Relaxed point defects in BeAl2O4 (Fd-3m)

Each is one defect in a periodic cell, named by the atoms that it adds and removes. Nearby atoms may have rearranged, and its site needn't be the most stable one. Unless it was free, the lattice is the bulk crystal's, which may come from another functional.

One O vacancy (Al32Be16O63), relaxed in HSE06:
111
Lattice="7.6799 -7.6799 0 7.6799 0 -7.6799 -15.3599 15.3599 15.3599" pbc="T T T"
O 13.402 -5.8 -5.8
O 9.559 -1.958 -5.8
O 7.641 -0.039 -5.751
O 11.484 -3.876 -5.727
O 11.484 -5.727 -3.876
O 9.633 -3.876 -3.876
O 7.653 -1.875 -3.879
O 5.804 -0.027 -3.879
Al 11.519 -3.841 -3.841
Al 5.769 -1.911 -3.832
Be 8.647 -2.877 -2.877
Be 4.803 0.967 -2.877
O 9.559 -5.8 -1.958
O 7.653 -3.879 -1.875
Al 5.769 -3.832 -1.911
Al 3.848 -1.911 -1.911
O 5.735 -1.945 -1.945
O 3.801 -0.027 -1.875
Be 6.724 -0.956 -0.956
Be 2.875 2.875 -0.952
O 7.641 -5.751 -0.039
O 5.804 -3.879 -0.027
O 3.801 -1.875 -0.027
O 1.929 -0.039 -0.039
Al 3.83 0.011 0.011
O 5.717 0.04 0.04
O 3.854 1.89 0.046
Al 5.752 1.924 0.009
Al 0.011 3.83 0.011
O 1.89 3.854 0.046
O 0.04 5.717 0.04
Al 1.924 5.752 0.009
Be 0.815 0.815 0.815
Be 4.803 -2.877 0.967
O 3.854 0.046 1.89
Al 5.752 0.009 1.924
Al 3.792 1.946 1.946
O 5.712 1.889 1.889
Al 1.946 3.792 1.946
O 0.046 3.854 1.89
O 1.889 5.712 1.889
Al 0.009 5.752 1.924
O -1.885 5.795 1.953
O -0.037 7.643 1.952
Be 2.875 -0.952 2.875
Be -0.952 2.875 2.875
Al 0.011 0.011 3.83
Al 1.946 1.946 3.792
O 1.967 3.847 3.847
Al -1.922 5.758 3.836
O -0.037 5.794 3.805
O -1.886 7.643 3.805
Al -0.003 7.677 3.833
O -3.833 9.647 3.847
O 1.89 0.046 3.854
O 0.046 1.89 3.854
O -1.956 3.872 3.872
O -3.808 5.724 3.872
Be 0.966 4.805 4.805
Be -2.875 8.646 4.805
O 0.04 0.04 5.717
O 1.889 1.889 5.712
O -3.808 3.872 5.724
O -1.958 5.722 5.722
Al 1.924 0.009 5.752
Al 0.009 1.924 5.752
O -1.885 1.953 5.795
Al -1.922 3.836 5.758
O -0.037 3.805 5.794
O -5.727 5.795 5.795
Al -3.844 5.758 5.758
O -3.875 7.643 5.794
Be -0.974 6.706 6.706
Be -4.802 10.558 6.708
O -0.037 1.952 7.643
O -1.886 3.805 7.643
O -3.875 5.794 7.643
O -5.728 7.643 7.643
Al -0.003 3.833 7.677
Al -3.847 7.677 7.677
O -1.958 7.711 7.711
O -3.81 9.563 7.712
Al -1.935 9.599 7.676
O -5.797 11.55 7.712
O -7.649 13.402 7.711
Al -5.76 13.425 7.676
Be -2.875 4.805 8.646
Be -6.724 8.636 8.636
O -3.833 3.847 9.647
O -3.81 7.712 9.563
Al -1.935 7.676 9.599
O -5.727 9.633 9.633
Al -3.843 9.598 9.598
O -7.648 11.55 9.563
Al -5.761 11.516 9.598
Al -7.684 13.425 9.599
O -9.559 13.481 9.638
Be -4.802 6.708 10.558
Be -8.651 10.558 10.558
O -5.797 7.712 11.55
O -7.648 9.563 11.55
Al -5.761 9.598 11.516
Al -11.507 11.533 11.533
O -9.62 11.567 11.567
O -11.473 13.42 11.567
O -7.649 7.711 13.402
Al -5.76 7.676 13.425
Al -7.684 9.599 13.425
O -11.473 11.567 13.42
O -9.559 9.638 13.481
O -13.402 13.481 13.481
